Relaxed structures: Fm-3m NaCl(100) on F-43m AlAs(110)

3 cells of NaCl(100) on 2 of AlAs(110), with [011] along [1-10]; the film is strained by +2.1% and −3.8% in the plane and +0.5% along its normal. The learned potential PET-MAD placed the film on the substrate, for up to three pairs of terminations. DFT then relaxed up to 6 Å on each side of the interface, with the rest of the substrate held and the rest of the film rigid, and the same atoms of each slab alone.

The interface (18 Al, 18 As, 21 Cl and 21 Na atoms), relaxed in r2SCAN+rVV10:
78
Lattice="4.0073 0 0 0 11.3344 0 0 0 50.4" pbc="T T F"
As 2 4.08 7.145
As 2 9.747 7.145
Al 4.004 5.238 7.824
Al 4.004 10.906 7.824
Al 2.004 2.849 9.267
Al 2.004 8.516 9.267
As 4.007 1.425 9.38
As 4.007 7.093 9.38
As 2.005 4.222 11.343
As 2.005 9.889 11.343
Al 0.002 5.653 11.383
Al 0.002 11.32 11.383
As 0 1.417 13.366
Al 2.004 2.834 13.366
As 0 7.084 13.366
Al 2.004 8.501 13.366
Al 0 0 15.369
As 2.004 4.25 15.369
Al 0 5.667 15.369
As 2.004 9.918 15.369
As 0 1.417 17.373
Al 2.004 2.834 17.373
As 0 7.084 17.373
Al 2.004 8.501 17.373
Al 0.001 5.641 19.337
Al 0 0.021 19.405
As 2.004 4.217 19.395
As 2.004 9.931 19.37
As 0 7.126 21.295
Al 2.004 2.824 21.443
Al 2.004 8.543 21.398
As 0.001 1.405 21.466
Al 0.001 5.322 22.858
Al 0.001 11.076 23.301
As 2.005 4.173 23.524
As 2.004 9.729 23.477
Cl 0.002 0.716 25.498
Na 2.007 2.664 26.123
Na 2.009 9.877 26.343
Na 2.008 6.241 26.52
Cl 0.005 8.093 26.576
Cl 0.004 4.394 26.659
Cl 2.008 2.419 29.174
Cl 2.008 10.098 29.167
Na 0.005 0.611 29.333
Na 0.005 4.367 29.307
Na 0.005 8.129 29.27
Cl 2.008 6.262 29.353
Cl 0.005 0.592 32.068
Na 2.008 2.481 32.068
Cl 0.005 4.37 32.068
Na 2.008 6.259 32.068
Cl 0.005 8.148 32.068
Na 2.008 10.037 32.068
Na 0.005 0.592 34.858
Cl 2.008 2.481 34.858
Na 0.005 4.37 34.858
Cl 2.008 6.259 34.858
Na 0.005 8.148 34.858
Cl 2.008 10.037 34.858
Cl 0.005 0.592 37.647
Na 2.008 2.481 37.647
Cl 0.005 4.37 37.647
Na 2.008 6.259 37.647
Cl 0.005 8.148 37.647
Na 2.008 10.037 37.647
Cl 2.011 2.482 40.423
Cl 2.011 6.26 40.423
Cl 2.011 10.038 40.423
Na 0.014 0.598 40.454
Na 0.014 4.376 40.454
Na 0.014 8.154 40.454
Na 2.01 2.481 43.169
Na 2.01 6.259 43.169
Na 2.01 10.037 43.169
Cl 0.006 0.591 43.278
Cl 0.006 4.369 43.278
Cl 0.006 8.147 43.278

The strained slab of Fm-3m NaCl(100) alone (21 Cl and 21 Na atoms), relaxed in r2SCAN+rVV10:
42
Lattice="4.0073 0 0 0 11.3344 0 0 0 30.24" pbc="T T F"
Cl 0.013 0.586 6.708
Cl 0.013 4.366 6.703
Cl 0.011 8.143 6.708
Na 2.018 2.48 6.811
Na 2.018 6.257 6.816
Na 2.014 10.033 6.809
Na 0.01 0.588 9.519
Na 0.009 4.362 9.517
Na 0.009 8.146 9.512
Cl 2.015 2.478 9.552
Cl 2.01 6.253 9.552
Cl 2.015 10.032 9.552
Cl 0.007 0.595 12.327
Na 2.011 2.484 12.327
Cl 0.007 4.373 12.327
Na 2.011 6.262 12.327
Cl 0.007 8.151 12.327
Na 2.011 10.04 12.327
Na 0.007 0.595 15.117
Cl 2.011 2.484 15.117
Na 0.007 4.373 15.117
Cl 2.011 6.262 15.117
Na 0.007 8.151 15.117
Cl 2.011 10.04 15.117
Cl 0.007 0.595 17.906
Na 2.011 2.484 17.906
Cl 0.007 4.373 17.906
Na 2.011 6.262 17.906
Cl 0.007 8.151 17.906
Na 2.011 10.04 17.906
Na 0.017 0.601 20.713
Cl 2.013 2.485 20.682
Na 0.017 4.379 20.713
Cl 2.013 6.263 20.682
Na 0.017 8.157 20.713
Cl 2.013 10.041 20.682
Na 2.013 2.484 23.428
Na 2.013 6.262 23.428
Na 2.013 10.04 23.428
Cl 0.009 0.594 23.537
Cl 0.009 4.372 23.537
Cl 0.009 8.15 23.537
